Relaxed structures: P-3m1 MgCl2(0001) on Ibam SiS2(100)

9 cells of MgCl2(0001) on 2 of SiS2(100), with [2-1-10] along [01-1]; the film is strained by +1.9% and +1.1% in the plane and −0.8% along its normal. The learned potential PET-MAD placed the film on the substrate, for up to three pairs of terminations. DFT then relaxed up to 6 Å on each side of the interface, with the rest of the substrate held and the rest of the film rigid, and the same atoms of each slab alone.

The interface (72 Cl, 36 Mg, 56 S and 28 Si atoms), relaxed in r2SCAN+rVV10:
192
Lattice="5.5245 9.4937 0 -5.5245 9.4937 0 0 0 56" pbc="T T F"
S 0.016 1.127 6.779
S -2.745 8.351 6.77
S 2.779 8.351 6.77
S 0.016 10.62 6.779
Si -4.126 9.482 7.937
Si -1.364 9.481 7.938
Si 1.398 9.482 7.937
Si 4.161 9.481 7.938
S 0.018 8.331 9.084
S -2.745 10.623 9.092
S 2.78 10.623 9.092
S 0.018 17.824 9.084
S 0.009 3.622 9.634
S -2.753 5.869 9.641
S 2.771 5.869 9.641
S 0.009 13.116 9.634
Si -1.373 4.742 10.811
Si 1.39 4.743 10.811
Si -1.373 14.235 10.811
Si 1.39 14.236 10.811
S 0.009 5.869 11.98
S -2.753 13.1 11.971
S 2.772 13.1 11.971
S 0.009 15.363 11.98
S 0 1.128 12.44
S -2.762 8.365 12.44
S 2.762 8.365 12.44
S 0 10.622 12.44
Si -4.143 9.494 13.607
Si -1.381 9.494 13.607
Si 1.381 9.494 13.607
Si 4.143 9.494 13.607
S 0 8.365 14.774
S -2.762 10.622 14.774
S 2.762 10.622 14.774
S 0 17.859 14.774
S 0 3.619 15.229
S -2.762 5.875 15.229
S 2.762 5.875 15.229
S 0 13.112 15.229
Si -1.381 4.747 16.397
Si 1.381 4.747 16.397
Si -1.381 14.24 16.397
Si 1.381 14.241 16.397
S 0 5.875 17.564
S -2.762 13.112 17.564
S 2.762 13.112 17.564
S 0 15.369 17.564
S 0 1.128 18.019
S -2.762 8.365 18.019
S 2.762 8.365 18.019
S 0 10.622 18.019
Si -4.143 9.494 19.186
Si -1.381 9.494 19.186
Si 1.381 9.494 19.186
Si 4.143 9.494 19.186
S 0 8.365 20.354
S -2.762 10.622 20.354
S 2.762 10.622 20.354
S 0 17.859 20.354
S -0.026 3.615 20.796
S -2.789 5.881 20.793
S 2.736 5.871 20.798
S -0.026 13.111 20.799
Si -1.408 4.748 21.961
Si 1.354 4.744 21.967
Si -1.408 14.237 21.97
Si 1.355 14.245 21.963
S -0.028 5.866 23.141
S 2.735 13.125 23.139
S -0.027 15.36 23.145
S -2.791 13.12 23.15
S 2.73 8.384 23.612
S 0.002 1.17 23.685
S -2.824 8.296 23.713
S -0.096 10.635 23.653
Si -1.426 9.452 24.835
Si 1.334 9.512 24.765
Si 4.094 9.531 24.786
Si -4.192 9.47 24.856
S 0.006 8.324 25.936
S 2.699 10.698 25.892
S -2.793 10.565 26.035
S -0.102 17.858 25.977
Cl -0.796 3.164 29.162
Cl 1.046 6.348 29.173
Cl -2.64 6.357 29.16
Cl -4.48 9.509 29.216
Cl -0.803 9.516 29.214
Cl 2.888 9.479 29.21
Cl -2.64 12.671 29.187
Cl 1.04 12.659 29.166
Cl -0.801 15.838 29.179
Mg 1.043 2.125 30.546
Mg -0.8 5.286 30.505
Mg 2.884 5.287 30.53
Mg -0.8 11.62 30.549
Mg 2.885 11.61 30.524
Mg 1.045 14.778 30.51
Mg 1.041 8.448 30.553
Mg 4.728 8.445 30.558
Mg -2.64 8.456 30.553
Cl 1.034 4.239 31.878
Cl -0.801 7.384 31.886
Cl 2.883 7.383 31.9
Cl -2.641 10.571 31.908
Cl 1.049 10.568 31.895
Cl 4.721 10.569 31.896
Cl -0.791 13.732 31.882
Cl 2.886 13.728 31.861
Cl 1.047 16.877 31.891
Cl -0.796 3.188 34.968
Cl -2.638 6.353 34.968
Cl 1.045 6.352 34.968
Cl -4.479 9.517 34.968
Cl -0.796 9.517 34.968
Cl 2.887 9.517 34.968
Cl -2.638 12.682 34.968
Cl 1.045 12.682 34.968
Cl -0.796 15.846 34.968
Mg 1.046 2.134 36.315
Mg -0.796 5.299 36.315
Mg 2.887 5.299 36.315
Mg -2.637 8.463 36.315
Mg 1.046 8.463 36.315
Mg 4.729 8.463 36.315
Mg -0.796 11.628 36.315
Mg 2.887 11.628 36.315
Mg 1.046 14.793 36.315
Cl 1.046 4.245 37.66
Cl -0.796 7.409 37.66
Cl 2.887 7.409 37.66
Cl -2.637 10.574 37.66
Cl 1.046 10.574 37.66
Cl 4.729 10.574 37.66
Cl -0.796 13.738 37.66
Cl 2.887 13.738 37.66
Cl 1.046 16.903 37.66
Cl -0.796 3.188 40.766
Cl -2.638 6.353 40.766
Cl 1.045 6.352 40.766
Cl -4.479 9.517 40.766
Cl -0.796 9.517 40.766
Cl 2.887 9.517 40.766
Cl -2.638 12.682 40.766
Cl 1.045 12.682 40.766
Cl -0.796 15.846 40.766
Mg 1.046 2.134 42.112
Mg -0.796 5.299 42.112
Mg 2.887 5.299 42.112
Mg -2.637 8.463 42.112
Mg 1.046 8.463 42.112
Mg 4.729 8.463 42.112
Mg -0.796 11.628 42.112
Mg 2.887 11.628 42.112
Mg 1.046 14.793 42.112
Cl 1.046 4.245 43.457
Cl -0.796 7.409 43.457
Cl 2.887 7.409 43.457
Cl -2.637 10.574 43.457
Cl 1.046 10.574 43.457
Cl 4.729 10.574 43.457
Cl -0.796 13.738 43.457
Cl 2.887 13.738 43.457
Cl 1.046 16.903 43.457
Cl -0.802 3.196 46.545
Cl -2.644 6.36 46.545
Cl 1.039 6.36 46.545
Cl -4.485 9.525 46.545
Cl -0.802 9.525 46.545
Cl 2.881 9.525 46.545
Cl -2.644 12.69 46.545
Cl 1.039 12.69 46.545
Cl -0.802 15.854 46.545
Mg 1.038 2.143 47.891
Mg -0.804 5.307 47.891
Mg 2.879 5.307 47.891
Mg -2.645 8.472 47.891
Mg 1.038 8.472 47.891
Mg 4.721 8.472 47.891
Mg -0.804 11.636 47.891
Mg 2.879 11.636 47.891
Mg 1.038 14.801 47.891
Cl 1.04 4.254 49.248
Cl -0.801 7.418 49.248
Cl 2.882 7.418 49.248
Cl -2.643 10.583 49.248
Cl 1.04 10.583 49.248
Cl 4.723 10.583 49.248
Cl -0.801 13.747 49.248
Cl 2.882 13.747 49.248
Cl 1.04 16.912 49.248

The strained slab of P-3m1 MgCl2(0001) alone (72 Cl and 36 Mg atoms), relaxed in r2SCAN+rVV10:
108
Lattice="5.5245 9.4937 0 -5.5245 9.4937 0 0 0 33.6" pbc="T T F"
Cl -0.801 3.171 6.773
Cl -2.643 6.337 6.772
Cl 1.04 6.337 6.771
Cl -4.485 9.501 6.772
Cl -0.801 9.501 6.772
Cl 2.882 9.501 6.773
Cl -2.643 12.666 6.772
Cl 1.04 12.666 6.771
Cl -0.801 15.829 6.772
Mg 1.039 2.119 8.129
Mg -0.803 5.284 8.128
Mg 2.88 5.285 8.128
Mg -2.644 8.449 8.129
Mg 1.038 8.448 8.129
Mg 4.721 8.448 8.128
Mg -0.803 11.613 8.128
Mg 2.88 11.613 8.128
Mg 1.039 14.778 8.128
Cl 1.04 4.229 9.473
Cl -0.802 7.393 9.474
Cl 2.882 7.394 9.473
Cl -2.642 10.558 9.474
Cl 1.04 10.558 9.473
Cl 4.723 10.557 9.472
Cl -0.801 13.723 9.472
Cl 2.882 13.723 9.473
Cl 1.04 16.887 9.473
Cl -0.794 3.185 12.549
Cl -2.636 6.35 12.549
Cl 1.047 6.35 12.549
Cl -4.478 9.514 12.549
Cl -0.795 9.514 12.549
Cl 2.888 9.514 12.549
Cl -2.636 12.679 12.549
Cl 1.047 12.679 12.549
Cl -0.794 15.844 12.549
Mg 1.048 2.132 13.896
Mg -0.794 5.296 13.896
Mg 2.889 5.296 13.896
Mg -2.635 8.461 13.896
Mg 1.047 8.461 13.896
Mg 4.731 8.461 13.896
Mg -0.794 11.626 13.896
Mg 2.889 11.626 13.896
Mg 1.048 14.79 13.896
Cl 1.047 4.242 15.241
Cl -0.794 7.407 15.241
Cl 2.889 7.407 15.241
Cl -2.636 10.571 15.241
Cl 1.047 10.571 15.241
Cl 4.73 10.571 15.241
Cl -0.794 13.736 15.241
Cl 2.889 13.736 15.241
Cl 1.047 16.9 15.241
Cl -0.794 3.185 18.347
Cl -2.636 6.35 18.347
Cl 1.047 6.35 18.347
Cl -4.478 9.514 18.347
Cl -0.795 9.514 18.347
Cl 2.888 9.514 18.347
Cl -2.636 12.679 18.347
Cl 1.047 12.679 18.347
Cl -0.794 15.844 18.347
Mg 1.048 2.132 19.693
Mg -0.794 5.296 19.693
Mg 2.889 5.296 19.693
Mg -2.635 8.461 19.693
Mg 1.047 8.461 19.693
Mg 4.731 8.461 19.693
Mg -0.794 11.626 19.693
Mg 2.889 11.626 19.693
Mg 1.048 14.79 19.693
Cl 1.047 4.242 21.038
Cl -0.794 7.407 21.038
Cl 2.889 7.407 21.038
Cl -2.636 10.571 21.038
Cl 1.047 10.571 21.038
Cl 4.73 10.571 21.038
Cl -0.794 13.736 21.038
Cl 2.889 13.736 21.038
Cl 1.047 16.9 21.038
Cl -0.801 3.193 24.127
Cl -2.642 6.358 24.127
Cl 1.041 6.358 24.127
Cl -4.484 9.522 24.127
Cl -0.801 9.522 24.127
Cl 2.882 9.522 24.127
Cl -2.642 12.687 24.127
Cl 1.041 12.687 24.127
Cl -0.801 15.851 24.127
Mg 1.039 2.14 25.472
Mg -0.802 5.304 25.472
Mg 2.881 5.304 25.472
Mg -2.644 8.469 25.472
Mg 1.039 8.469 25.472
Mg 4.722 8.469 25.472
Mg -0.802 11.634 25.472
Mg 2.881 11.634 25.472
Mg 1.039 14.798 25.472
Cl 1.042 4.251 26.829
Cl -0.8 7.416 26.829
Cl 2.883 7.416 26.829
Cl -2.641 10.58 26.829
Cl 1.042 10.58 26.829
Cl 4.725 10.58 26.829
Cl -0.8 13.745 26.829
Cl 2.883 13.745 26.829
Cl 1.042 16.91 26.829
